Relaxed structures from a DFT study of C on Te's site in free-standing monolayer GaTe

They can include metastable forms and reference structures, such as a clean host or a free molecule. Learned potentials proposed many of the starting structures, and made any amorphous part.

A slab (CGa72Te71, charge -2), relaxed in r2SCAN+rVV10:
144
Lattice="24.3866 0 0 -12.1933 21.1194 0 0 0 21" pbc="T T F"
Te 0 2.346 7.963
Te 4.054 2.34 8.047
Te 20.333 2.34 8.047
Te -2.022 5.859 8.048
Te 2.022 5.859 8.048
Te -10.161 19.956 8.048
Te 10.162 19.956 8.048
Te 8.123 2.348 8.097
Te 12.194 2.349 8.104
Te 16.264 2.348 8.098
Te 6.087 5.859 8.092
Te 10.158 5.864 8.108
Te 14.229 5.864 8.108
Te 18.3 5.859 8.092
Te -4.063 9.378 8.098
Te 0 9.389 8.075
Te 4.064 9.379 8.098
Te 8.126 9.383 8.108
Te 12.194 9.385 8.114
Te 16.261 9.383 8.108
Te -6.099 12.903 8.105
Te -2.034 12.906 8.092
Te 2.034 12.906 8.092
Te 6.1 12.903 8.105
Te 10.162 12.908 8.108
Te 14.226 12.908 8.108
Te -8.134 16.429 8.098
Te -4.064 16.423 8.091
Te 0 16.425 8.096
Te 4.065 16.423 8.092
Te 8.134 16.429 8.098
Te 12.193 16.436 8.091
Te -6.092 19.942 8.074
Te -2.03 19.946 8.091
Te 2.031 19.946 8.091
Te 6.093 19.942 8.075
Ga 4.046 0.009 9.325
Ga 20.341 0.01 9.326
Ga 6.047 3.495 9.338
Ga 18.34 3.495 9.339
Ga -4.019 7.007 9.339
Ga 0 7.017 9.326
Ga 4.02 7.008 9.339
Ga -2.022 10.549 9.343
Ga 2.023 10.549 9.343
Ga 0 14.074 9.348
Ga -6.1 17.611 9.343
Ga -2.036 17.6 9.347
Ga 2.036 17.6 9.347
Ga 6.1 17.611 9.343
Ga -10.165 17.652 9.339
Ga 10.166 17.652 9.339
Ga -4.077 21.114 9.343
Ga 4.077 21.114 9.343
Ga 0 0.056 9.389
Ga -1.983 3.489 9.39
Ga 1.984 3.49 9.389
Ga 10.149 3.509 9.359
Ga 14.238 3.509 9.359
Ga 8.107 7.026 9.355
Ga 12.194 7.031 9.363
Ga 16.28 7.025 9.355
Ga -6.082 10.552 9.359
Ga 6.083 10.552 9.359
Ga 10.155 10.562 9.363
Ga 14.232 10.562 9.363
Ga -8.127 14.093 9.359
Ga -4.062 14.08 9.351
Ga 4.062 14.08 9.351
Ga 8.127 14.094 9.36
Ga 12.194 14.104 9.355
Ga 0 21.115 9.35
Ga 4.032 0.018 11.757
Ga 20.355 0.018 11.758
Ga 0 0.527 11.807
Ga -1.576 3.256 11.809
Ga 1.576 3.256 11.808
Ga 5.977 3.487 11.766
Ga 10.133 3.506 11.785
Ga 14.254 3.506 11.785
Ga 18.41 3.487 11.766
Ga -3.977 6.95 11.766
Ga 0 7.001 11.758
Ga 3.978 6.951 11.766
Ga 8.096 7.019 11.781
Ga 12.194 7.028 11.789
Ga 16.291 7.019 11.781
Ga -6.072 10.54 11.786
Ga -2.02 10.541 11.77
Ga 2.021 10.541 11.77
Ga 6.072 10.54 11.786
Ga 10.153 10.563 11.789
Ga 14.234 10.563 11.789
Ga -8.132 14.109 11.786
Ga -4.062 14.08 11.776
Ga 0 14.071 11.775
Ga 4.063 14.08 11.777
Ga 8.133 14.109 11.786
Ga 12.194 14.118 11.781
Ga -6.105 17.617 11.769
Ga -2.038 17.602 11.774
Ga 2.039 17.602 11.774
Ga 6.106 17.617 11.77
Ga -10.194 17.718 11.766
Ga 10.195 17.718 11.767
Ga -4.085 21.116 11.769
Ga 0 21.116 11.776
Ga 4.086 21.116 11.77
C 0 2.346 12.459
Te 3.93 2.344 12.987
Te 8.075 2.346 13.013
Te 12.193 2.344 13.03
Te 16.311 2.347 13.013
Te 20.456 2.344 12.988
Te -1.963 5.75 12.987
Te 1.964 5.75 12.987
Te 6.061 5.844 13.018
Te 18.326 5.845 13.018
Te 10.149 5.86 13.035
Te 14.238 5.86 13.035
Te -4.038 9.338 13.014
Te 4.039 9.338 13.014
Te 0 9.371 13.021
Te 8.119 9.376 13.035
Te 12.193 9.385 13.037
Te 16.268 9.377 13.035
Te -6.096 12.906 13.03
Te -2.033 12.898 13.027
Te 2.034 12.898 13.027
Te 6.096 12.906 13.03
Te 10.164 12.918 13.035
Te 14.224 12.918 13.035
Te -4.071 16.428 13.026
Te 0 16.425 13.023
Te 4.071 16.428 13.027
Te -8.156 16.471 13.013
Te 8.157 16.471 13.014
Te 12.194 16.466 13.019
Te -2.038 19.95 13.026
Te 2.038 19.949 13.026
Te -6.109 19.952 13.02
Te 6.11 19.952 13.02
Te -10.227 20.063 12.986
Te 10.228 20.063 12.986

A slab (CGa72Te71, charge -2, net moment 2 μB), relaxed in r2SCAN+rVV10:
144
Lattice="24.3866 0 0 -12.1933 21.1194 0 0 0 21" pbc="T T F"
Te 0.001 2.346 7.916
Te 8.123 2.349 8.138
Te 16.264 2.349 8.138
Te 4.055 2.354 8.075
Te 12.194 2.359 8.131
Te 20.333 2.355 8.075
Te -2.034 5.854 8.074
Te 2.035 5.854 8.073
Te 6.09 5.862 8.105
Te 10.167 5.862 8.134
Te 14.22 5.862 8.134
Te 18.297 5.862 8.104
Te -4.064 9.38 8.138
Te 0 9.4 8.086
Te 4.064 9.38 8.138
Te 8.128 9.393 8.134
Te 16.259 9.393 8.134
Te -6.108 12.9 8.131
Te -2.027 12.904 8.115
Te 2.027 12.904 8.115
Te 6.108 12.9 8.131
Te 10.155 12.903 8.134
Te 14.232 12.903 8.134
Te -8.134 16.43 8.138
Te -4.063 16.432 8.115
Te 0 16.426 8.141
Te 4.064 16.432 8.115
Te 8.135 16.43 8.138
Te 12.193 16.434 8.104
Te -6.085 19.939 8.086
Te -2.037 19.942 8.115
Te 2.037 19.942 8.115
Te 6.085 19.939 8.086
Te -10.174 19.951 8.076
Te 10.174 19.951 8.076
Te 12.194 9.386 8.159
Ga 4.058 0.003 9.337
Ga 20.329 0.003 9.337
Ga 0 0.075 9.347
Ga -1.966 3.483 9.342
Ga 1.968 3.483 9.341
Ga 0 7.033 9.337
Ga 12.193 -0.001 9.382
Ga 6.057 3.515 9.365
Ga 10.156 3.517 9.395
Ga 14.231 3.517 9.394
Ga 18.331 3.515 9.365
Ga -4.04 7.007 9.364
Ga 4.04 7.008 9.364
Ga 8.115 7.032 9.386
Ga 12.193 7.029 9.401
Ga 16.271 7.032 9.386
Ga -6.092 10.556 9.394
Ga -2.019 10.557 9.371
Ga 2.019 10.557 9.371
Ga 6.092 10.556 9.394
Ga 10.152 10.564 9.4
Ga 14.235 10.565 9.4
Ga -8.129 14.085 9.394
Ga -4.063 14.08 9.382
Ga 0 14.07 9.383
Ga 4.063 14.08 9.382
Ga 8.13 14.085 9.394
Ga 12.194 14.095 9.386
Ga -10.177 17.636 9.365
Ga -6.093 17.613 9.371
Ga -2.04 17.604 9.383
Ga 2.041 17.604 9.383
Ga 6.093 17.612 9.371
Ga 10.177 17.636 9.365
Ga -4.074 21.109 9.371
Ga 4.074 21.109 9.371
Ga 4.045 0.011 11.773
Ga 12.194 -0.002 11.819
Ga 20.343 0.011 11.773
Ga 0.001 0.429 11.782
Ga -1.66 3.306 11.777
Ga 1.66 3.306 11.775
Ga 5.992 3.509 11.792
Ga 10.14 3.513 11.823
Ga 14.248 3.513 11.823
Ga 18.396 3.51 11.792
Ga -4.003 6.954 11.791
Ga 0 7.016 11.772
Ga 4.003 6.954 11.791
Ga 8.104 7.025 11.823
Ga 12.194 7.026 11.829
Ga 16.283 7.025 11.823
Ga -6.08 10.544 11.823
Ga -2.016 10.547 11.8
Ga 2.016 10.547 11.8
Ga 6.08 10.544 11.823
Ga 10.15 10.566 11.828
Ga 14.238 10.566 11.828
Ga -8.134 14.101 11.823
Ga -4.063 14.08 11.819
Ga 0 14.066 11.811
Ga 4.063 14.08 11.819
Ga 8.134 14.101 11.823
Ga 12.193 14.109 11.822
Ga -6.1 17.62 11.799
Ga -2.043 17.606 11.811
Ga 2.044 17.606 11.812
Ga 6.1 17.619 11.8
Ga -10.205 17.694 11.791
Ga 10.206 17.695 11.792
Ga -4.083 21.112 11.8
Ga 4.084 21.111 11.8
C 0 2.348 12.233
Te 8.069 2.346 13.037
Te 16.318 2.346 13.037
Te 3.919 2.356 12.995
Te 20.468 2.356 12.996
Te -1.968 5.737 12.995
Te 1.968 5.736 12.995
Te -4.034 9.335 13.036
Te 4.034 9.334 13.037
Te -8.158 16.478 13.037
Te 8.159 16.478 13.037
Te -10.24 20.065 12.997
Te 10.241 20.065 12.997
Te 12.194 2.354 13.078
Te 6.058 5.844 13.069
Te 18.329 5.844 13.07
Te 10.156 5.857 13.084
Te 14.231 5.857 13.084
Te 0 9.368 13.058
Te 8.119 9.386 13.084
Te 12.194 9.386 13.07
Te 16.268 9.386 13.084
Te -6.103 12.902 13.078
Te -2.025 12.89 13.073
Te 2.026 12.89 13.072
Te 6.104 12.902 13.077
Te 10.156 12.915 13.084
Te 14.231 12.915 13.084
Te -4.075 16.44 13.072
Te 0 16.426 13.051
Te 4.075 16.44 13.072
Te 12.194 16.47 13.07
Te -2.049 19.948 13.072
Te 2.05 19.948 13.073
Te -6.112 19.955 13.059
Te 6.112 19.955 13.059

A slab (CGa72Te71, charge +2, net moment 2 μB), relaxed in HSE06:
144
Lattice="24.5458 0 0 -12.2729 21.2573 0 0 0 21" pbc="T T F"
Te 0 2.364 7.893
Te 4.09 2.36 8.132
Te 8.196 2.358 8.131
Te 12.274 2.363 8.123
Te 16.351 2.358 8.127
Te 20.457 2.361 8.13
Te -2.042 5.904 8.135
Te 2.044 5.906 8.132
Te 6.157 5.918 8.142
Te 10.239 5.908 8.127
Te 14.308 5.907 8.126
Te 18.389 5.917 8.139
Te 12.274 9.45 8.129
Te -4.093 9.464 8.131
Te 0.001 9.482 8.076
Te 4.095 9.464 8.129
Te 8.189 9.458 8.127
Te 16.357 9.458 8.126
Te -6.137 12.993 8.123
Te -2.046 13.004 8.109
Te 2.048 13.004 8.109
Te 6.138 12.993 8.123
Te 10.225 12.983 8.126
Te 14.323 12.983 8.125
Te -8.172 16.526 8.125
Te -4.082 16.528 8.109
Te 0.001 16.535 8.115
Te 4.083 16.528 8.11
Te 8.173 16.526 8.127
Te 12.274 16.512 8.134
Te -10.227 20.081 8.134
Te -6.109 20.061 8.075
Te -2.034 20.073 8.109
Te 2.036 20.073 8.109
Te 6.11 20.062 8.074
Te 10.229 20.082 8.136
Ga 0.002 0.086 9.282
Ga -1.975 3.502 9.281
Ga 1.976 3.504 9.28
Ga 6.149 3.544 9.342
Ga 18.397 3.543 9.342
Ga -4.099 7.098 9.34
Ga 0.002 7.141 9.326
Ga 4.098 7.099 9.342
Ga -10.222 17.702 9.342
Ga 10.225 17.703 9.342
Ga -8.135 21.231 9.327
Ga 8.136 21.233 9.327
Ga 12.274 -0.001 9.377
Ga 10.241 3.55 9.383
Ga 14.309 3.549 9.383
Ga 8.213 7.105 9.377
Ga 12.274 7.096 9.391
Ga 16.334 7.104 9.376
Ga 6.148 10.638 9.383
Ga 10.235 10.628 9.391
Ga 14.312 10.628 9.391
Ga 18.398 10.639 9.383
Ga -2.036 10.652 9.36
Ga 2.038 10.652 9.361
Ga 12.274 14.141 9.377
Ga -4.089 14.175 9.376
Ga 0.001 14.179 9.373
Ga 4.09 14.175 9.377
Ga 8.183 14.161 9.383
Ga 16.364 14.162 9.383
Ga -6.116 17.712 9.36
Ga -2.041 17.713 9.373
Ga 2.042 17.714 9.373
Ga 6.117 17.713 9.36
Ga -4.077 21.239 9.361
Ga 4.079 21.241 9.36
Ga 12.274 0 11.829
Ga 0.001 0.419 11.82
Ga -1.684 3.332 11.813
Ga 1.684 3.334 11.811
Ga 6.082 3.541 11.809
Ga 10.225 3.548 11.839
Ga 14.325 3.547 11.838
Ga 18.464 3.54 11.807
Ga -4.062 7.041 11.808
Ga 4.062 7.042 11.808
Ga 0.001 7.118 11.782
Ga 8.203 7.099 11.835
Ga 12.274 7.093 11.845
Ga 16.344 7.099 11.834
Ga -2.034 10.64 11.815
Ga 2.036 10.64 11.815
Ga 6.138 10.625 11.839
Ga 10.233 10.629 11.845
Ga 14.314 10.63 11.844
Ga 18.408 10.626 11.838
Ga -4.09 14.174 11.829
Ga 0.001 14.174 11.827
Ga 4.091 14.173 11.829
Ga 8.189 14.175 11.838
Ga 12.274 14.152 11.834
Ga 16.358 14.177 11.838
Ga -6.125 17.719 11.815
Ga -2.044 17.715 11.827
Ga 2.045 17.715 11.827
Ga 6.125 17.721 11.815
Ga -10.252 17.76 11.807
Ga 10.255 17.76 11.807
Ga -8.154 21.242 11.782
Ga -4.089 21.243 11.815
Ga 4.09 21.245 11.815
Ga 8.155 21.244 11.782
C 0 2.363 12.14
Te 3.942 2.366 12.932
Te 20.604 2.367 12.934
Te -1.973 5.774 12.928
Te 1.974 5.774 12.931
Te -10.304 20.203 12.931
Te 10.305 20.203 12.929
Te 8.136 2.357 13.045
Te 16.412 2.357 13.049
Te 6.123 5.898 13.031
Te 18.424 5.897 13.031
Te -4.062 9.411 13.044
Te 4.063 9.411 13.048
Te 8.202 16.579 13.048
Te 12.274 16.551 13.038
Te 12.274 2.359 13.091
Te 10.227 5.904 13.097
Te 14.321 5.903 13.097
Te 0.001 9.44 13.07
Te 8.179 9.449 13.097
Te 12.274 9.45 13.107
Te 16.367 9.449 13.096
Te -6.133 12.995 13.091
Te -2.045 12.988 13.083
Te 2.046 12.988 13.083
Te 6.134 12.994 13.091
Te 10.227 12.996 13.097
Te 14.32 12.996 13.098
Te -4.095 16.537 13.083
Te 0.001 16.535 13.083
Te 4.096 16.537 13.082
Te -8.201 16.579 13.051
Te -6.144 20.081 13.072
Te -2.048 20.079 13.083
Te 2.05 20.08 13.083
Te 6.145 20.082 13.072

A slab (CGa72Te71, charge +2), relaxed in HSE06:
144
Lattice="24.5458 0 0 -12.2729 21.2573 0 0 0 21" pbc="T T F"
Te -0.017 2.249 7.594
Te 4.352 2.248 7.785
Te -10.221 19.945 7.822
Te -6.042 19.988 7.937
Te 10.118 20.006 7.99
Te 8.295 2.361 8.053
Te 6.185 5.98 8.052
Te -8.158 16.455 8.087
Te -4.054 16.472 8.144
Te 12.249 16.464 8.066
Te -1.986 20.056 8.127
Te 12.373 2.368 8.214
Te 10.283 5.918 8.178
Te 12.301 9.435 8.222
Te 4.072 9.452 8.224
Te 8.194 9.466 8.192
Te -6.105 12.909 8.232
Te 14.333 12.942 8.183
Te 2.038 12.965 8.239
Te 6.124 12.976 8.207
Te 10.219 12.968 8.178
Te 0.019 16.508 8.203
Te 4.084 16.524 8.207
Te 8.144 16.502 8.165
Te 2.083 20.084 8.225
Te 6.119 20.089 8.187
Te 16.515 2.373 8.335
Ga 2.16 3.432 8.276
Te 14.385 5.894 8.281
Te 2.022 5.989 8.302
Te -0.012 9.423 8.263
Te 16.405 9.399 8.29
Te -2.038 12.936 8.254
Te 18.482 5.862 8.363
Te -4.034 9.321 8.365
Te -1.958 5.665 8.628
Te 20.767 2.402 8.653
Ga 12.292 21.131 9.038
Ga -8.163 21.092 9.074
Ga 6.243 3.589 9.199
Ga -6.12 17.677 9.319
Ga 10.232 17.684 9.324
Ga 14.312 17.66 9.257
Ga -4.074 21.229 9.291
Ga 10.292 3.547 9.409
Ga 4.209 7.093 9.431
Ga 8.232 7.102 9.41
Ga 12.277 14.145 9.404
Ga 16.374 14.133 9.426
Ga 8.181 14.157 9.445
Ga -2.04 17.701 9.414
Ga 6.131 17.717 9.445
Ga 0.018 21.25 9.447
Ga 14.397 3.536 9.53
Ga 12.309 7.086 9.486
Ga -6.109 10.58 9.549
Ga 2.035 10.626 9.516
Ga 6.148 10.629 9.467
Ga 10.248 10.629 9.459
Ga 14.336 10.613 9.491
Ga -4.088 14.149 9.47
Ga -0.002 14.162 9.49
Ga 4.091 14.167 9.473
Ga 2.049 17.71 9.469
Ga 8.188 21.148 9.47
Ga 4.114 21.24 9.524
Ga 16.401 7.064 9.579
Ga -0.072 7.171 9.641
Ga -2.039 10.618 9.569
Ga -1.369 3.221 9.663
Ga 18.52 3.547 9.672
Ga 20.469 7 9.698
Ga -0.204 0.539 11.387
C -0.439 2.654 11.467
Ga -8.289 21.216 11.511
Ga 6.063 3.628 11.646
Ga 8.118 0.003 11.742
Ga 14.222 17.843 11.706
Ga -6.188 17.764 11.772
Ga 10.267 17.803 11.777
Ga 12.238 0.001 11.898
Ga 1.321 3.518 11.863
Ga 10.178 3.549 11.861
Ga 4.104 7.061 11.881
Ga 8.184 7.094 11.867
Ga 12.264 7.093 11.939
Ga 6.136 10.628 11.923
Ga 10.231 10.644 11.913
Ga 14.307 10.652 11.945
Ga -4.126 14.211 11.921
Ga -0.017 14.19 11.943
Ga 4.091 14.18 11.924
Ga 8.197 14.199 11.899
Ga 12.266 14.201 11.858
Ga 16.325 14.231 11.879
Ga -2.08 17.733 11.868
Ga 2.031 17.719 11.923
Ga 6.128 17.721 11.902
Ga 8.141 21.16 11.916
Ga 14.307 3.54 11.985
Ga 16.341 7.099 12.036
Ga 2.029 10.647 11.971
Ga -2.061 10.666 12.025
Ga 18.391 10.653 12.004
Ga 4.083 21.241 11.978
Ga 18.38 3.599 12.114
Ga 20.372 7.087 12.142
Ga -0.047 7.21 12.085
Te 3.681 2.446 12.442
Ga -1.898 3.449 12.534
Te -10.448 20.37 12.73
Te -6.286 20.183 12.939
Te 10.403 20.275 12.929
Te 8.009 2.366 12.985
Te 12.277 16.615 13.045
Te -8.274 16.678 13.018
Te 1.953 5.784 13.063
Te 6.115 5.847 13.093
Te 10.187 5.891 13.144
Te 10.237 13.021 13.149
Te -4.168 16.612 13.106
Te 8.242 16.614 13.098
Te -2.144 20.114 13.088
Te 12.199 2.358 13.161
Te 14.278 5.902 13.241
Te 4.069 9.395 13.173
Te 8.176 9.432 13.156
Te 12.257 9.459 13.19
Te 16.336 9.481 13.249
Te 2.045 13.012 13.199
Te 6.146 13.002 13.168
Te 14.298 13.045 13.152
Te -6.181 13.062 13.183
Te -2.08 13.051 13.217
Te 4.091 16.541 13.172
Te -0.04 16.567 13.164
Te 6.126 20.046 13.238
Te 2 20.078 13.187
Te 16.342 2.332 13.28
Te 20.468 2.264 13.275
Te -4.097 9.486 13.309
Te -0.003 9.53 13.331
Te -2.022 5.921 13.381
Te 18.351 5.923 13.406

A slab (CGa72Te71, charge +1, net moment 1 μB), relaxed in HSE06:
144
Lattice="24.5458 0 0 -12.2729 21.2573 0 0 0 21" pbc="T T F"
Te -0.089 2.312 7.641
Te 20.353 2.369 7.965
Te -2.037 6.021 8.003
Te -10.122 20.028 8.007
Te 10.179 19.986 7.968
Te 16.283 2.372 8.116
Te 18.372 5.947 8.083
Te 8.148 16.457 8.117
Te 12.291 16.479 8.084
Te 6.064 20.036 8.087
Te 12.19 2.37 8.222
Te 14.273 5.913 8.183
Te 12.247 9.432 8.217
Te -4.093 9.477 8.165
Te 0.021 9.454 8.184
Te 16.35 9.459 8.177
Te 6.101 12.914 8.221
Te 10.212 12.946 8.181
Te -6.136 12.99 8.189
Te -2.043 12.991 8.197
Te 2.042 12.956 8.225
Te 14.322 12.972 8.177
Te -8.157 16.517 8.164
Te -4.089 16.536 8.197
Te -0.015 16.525 8.199
Te 4.055 16.492 8.153
Te -6.121 20.092 8.185
Te -2.077 20.091 8.226
Te 1.992 20.067 8.153
Te 8.047 2.375 8.321
Te 6.061 5.861 8.335
Te 10.167 5.894 8.271
Te 4.035 9.324 8.32
Te 8.142 9.4 8.271
Te 3.815 2.404 8.581
Te 1.943 5.645 8.581
Ga 22.477 3.548 9.011
Ga 12.263 21.237 9.007
Ga 8.159 21.248 9.172
Ga 18.359 3.571 9.284
Ga 20.452 7.079 9.331
Ga 10.225 17.656 9.28
Ga 14.313 17.714 9.33
Ga 16.316 0.005 9.354
Ga 14.266 3.552 9.428
Ga 16.342 7.092 9.406
Ga -2.036 10.625 9.437
Ga 14.308 10.621 9.447
Ga 18.405 10.629 9.436
Ga 8.164 14.119 9.427
Ga 12.268 14.147 9.405
Ga -4.093 14.17 9.446
Ga 16.363 14.166 9.436
Ga -6.135 17.725 9.437
Ga 2.035 17.709 9.426
Ga 6.116 17.674 9.353
Ga 12.251 0.001 9.458
Ga 10.155 3.536 9.52
Ga -0.063 7.124 9.464
Ga 12.245 7.078 9.479
Ga 2.025 10.612 9.511
Ga 6.094 10.569 9.519
Ga 10.208 10.607 9.478
Ga -0.003 14.164 9.46
Ga 4.081 14.152 9.457
Ga -2.053 17.716 9.461
Ga -8.178 21.186 9.465
Ga -4.115 21.248 9.512
Ga 1.395 3.167 9.64
Ga 6.018 3.54 9.638
Ga 4.029 6.984 9.638
Ga 8.133 7.057 9.552
Ga 0.281 0.582 11.385
Ga -1.403 3.495 11.385
C 0.479 2.639 11.466
Ga 20.516 0.039 11.673
Ga 18.544 3.566 11.736
Ga 10.314 17.817 11.736
Ga 16.381 0.02 11.808
Ga -4.024 7.008 11.784
Ga 6.161 17.721 11.807
Ga -10.259 17.809 11.783
Ga 12.292 0.004 11.91
Ga 14.363 3.55 11.88
Ga 12.289 7.085 11.932
Ga 16.388 7.079 11.859
Ga -0.031 7.156 11.913
Ga -6.121 10.608 11.889
Ga -2.036 10.63 11.893
Ga 10.236 10.641 11.931
Ga 14.327 10.632 11.901
Ga -8.191 14.194 11.888
Ga -4.092 14.171 11.897
Ga 0.004 14.175 11.914
Ga 4.103 14.186 11.909
Ga 8.21 14.204 11.879
Ga 12.28 14.192 11.858
Ga -6.13 17.723 11.893
Ga -2.041 17.716 11.914
Ga 2.063 17.725 11.88
Ga -8.134 21.198 11.915
Ga 10.234 3.54 11.974
Ga 8.191 7.091 12.008
Ga 2.036 10.636 11.965
Ga 6.137 10.635 11.973
Ga -4.089 21.246 11.966
Ga 6.149 3.592 12.08
Ga 4.14 7.072 12.08
Ga 1.874 3.445 12.535
Te 20.808 2.434 12.674
Te 10.465 20.346 12.664
Te -1.955 5.679 12.939
Te -10.377 20.267 12.936
Te 16.501 2.377 13.033
Te 8.263 16.643 13.03
Te 6.229 20.13 12.957
Te 14.364 5.9 13.146
Te 18.473 5.874 13.054
Te -4.055 9.363 13.093
Te 16.381 9.43 13.137
Te -6.141 12.988 13.141
Te 10.246 13.031 13.145
Te 14.312 13.013 13.137
Te -8.237 16.606 13.093
Te 4.136 16.574 13.121
Te 12.278 16.602 13.051
Te 2.103 20.095 13.122
Te 12.33 2.361 13.168
Te 10.259 5.906 13.222
Te -0.02 9.47 13.222
Te 8.198 9.474 13.221
Te 12.289 9.457 13.173
Te -2.051 12.987 13.155
Te 2.057 13.017 13.182
Te 6.163 13.039 13.168
Te -4.097 16.53 13.155
Te 0.023 16.547 13.153
Te -6.126 20.047 13.224
Te -2.016 20.073 13.182
Te 4.092 2.283 13.287
Te 8.197 2.339 13.258
Te 1.976 5.947 13.285
Te 4.078 9.472 13.257
Te 6.172 5.926 13.359

A slab (CGa72Te71, charge +1, net moment 1 μB), relaxed in HSE06:
144
Lattice="24.5458 0 0 -12.2729 21.2573 0 0 0 21" pbc="T T F"
Te 0.08 2.316 7.642
Te 4.182 2.372 7.972
Te 2.027 6.025 8.004
Te -10.192 19.992 7.97
Te 10.114 20.031 8.002
Te 8.254 2.377 8.114
Te 6.164 5.951 8.083
Te -8.159 16.463 8.113
Te -4.064 16.497 8.149
Te 12.246 16.486 8.082
Te -6.077 20.042 8.094
Te -2.001 20.071 8.149
Te 12.347 2.375 8.217
Te 10.264 5.918 8.179
Te 12.29 9.438 8.214
Te -0.03 9.457 8.184
Te 4.084 9.48 8.164
Te 8.186 9.464 8.175
Te -6.111 12.92 8.217
Te -2.051 12.961 8.221
Te 2.034 12.995 8.193
Te 6.128 12.995 8.185
Te 10.215 12.978 8.174
Te 14.325 12.952 8.178
Te 0.006 16.529 8.193
Te 4.081 16.541 8.192
Te 8.15 16.523 8.163
Te 2.068 20.096 8.221
Te 6.113 20.098 8.183
Te 16.49 2.381 8.317
Te 14.37 5.899 8.268
Te 18.476 5.866 8.333
Te -4.044 9.328 8.317
Te 16.394 9.406 8.268
Te 20.724 2.409 8.585
Te -1.952 5.648 8.585
Ga 2.056 3.553 9.014
Ga 12.269 21.243 9.014
Ga -8.175 21.252 9.177
Ga 6.178 3.575 9.282
Ga 4.084 7.084 9.332
Ga 10.226 17.721 9.331
Ga 14.311 17.662 9.282
Ga 8.221 0.01 9.35
Ga 10.272 3.558 9.424
Ga 8.195 7.097 9.403
Ga 2.027 10.629 9.435
Ga 6.132 10.635 9.433
Ga 10.229 10.627 9.444
Ga 16.372 14.126 9.424
Ga 4.084 14.175 9.442
Ga 8.174 14.172 9.433
Ga 12.27 14.154 9.403
Ga -6.126 17.675 9.35
Ga -2.044 17.713 9.421
Ga 6.127 17.73 9.434
Ga 12.286 0.007 9.453
Ga 14.382 3.541 9.515
Ga 0.054 7.128 9.464
Ga 12.292 7.084 9.475
Ga 16.404 7.062 9.549
Ga -6.103 10.574 9.515
Ga -2.035 10.617 9.508
Ga 14.329 10.613 9.475
Ga -4.091 14.157 9.453
Ga -0.006 14.169 9.455
Ga 2.045 17.721 9.455
Ga 8.173 21.189 9.463
Ga 4.106 21.254 9.508
Ga -1.399 3.169 9.645
Ga 18.518 3.545 9.637
Ga 20.507 6.99 9.638
Ga -0.29 0.585 11.389
Ga 1.393 3.501 11.389
C -0.487 2.643 11.473
Ga 4.019 0.04 11.68
Ga 5.996 3.57 11.736
Ga 14.224 17.822 11.735
Ga 8.159 0.024 11.805
Ga 4.015 7.012 11.785
Ga -6.17 17.721 11.804
Ga 10.253 17.817 11.784
Ga 12.246 0.009 11.904
Ga 10.177 3.556 11.876
Ga 8.15 7.085 11.856
Ga 12.249 7.091 11.928
Ga 0.022 7.16 11.914
Ga 2.027 10.634 11.891
Ga 6.112 10.614 11.886
Ga 10.211 10.638 11.898
Ga 14.301 10.647 11.927
Ga -4.112 14.19 11.904
Ga -0.013 14.179 11.909
Ga 4.083 14.176 11.893
Ga 8.182 14.2 11.886
Ga 12.257 14.2 11.855
Ga 16.327 14.209 11.876
Ga -2.071 17.729 11.874
Ga 2.032 17.721 11.908
Ga 6.122 17.728 11.89
Ga 8.129 21.2 11.913
Ga 14.303 3.545 11.97
Ga 16.346 7.096 12.005
Ga -2.046 10.64 11.962
Ga 18.4 10.64 11.97
Ga 4.081 21.251 11.962
Ga 18.386 3.598 12.079
Ga 20.394 7.078 12.08
Ga -1.889 3.453 12.532
Te 3.733 2.439 12.672
Te -10.473 20.347 12.673
Te 1.946 5.684 12.944
Te 10.369 20.272 12.943
Te 8.04 2.382 13.03
Te -8.271 16.646 13.03
Te -6.234 20.132 12.951
Te 6.066 5.878 13.052
Te 10.174 5.905 13.143
Te 4.047 9.368 13.091
Te 8.157 9.436 13.134
Te 6.132 12.993 13.137
Te 10.225 13.018 13.133
Te 14.291 13.037 13.142
Te 4.088 16.535 13.15
Te -4.142 16.578 13.117
Te -0.031 16.551 13.147
Te 8.229 16.611 13.091
Te 12.26 16.608 13.052
Te -2.11 20.098 13.117
Te 12.208 2.366 13.164
Te 14.278 5.911 13.218
Te 0.011 9.476 13.22
Te 12.248 9.462 13.17
Te 16.338 9.48 13.218
Te -6.173 13.045 13.164
Te -2.066 13.023 13.177
Te 2.042 12.992 13.15
Te 2.007 20.078 13.177
Te 6.117 20.053 13.219
Te 16.338 2.344 13.255
Te 20.442 2.286 13.284
Te -1.987 5.954 13.285
Te -4.089 9.479 13.255
Te 18.363 5.931 13.358
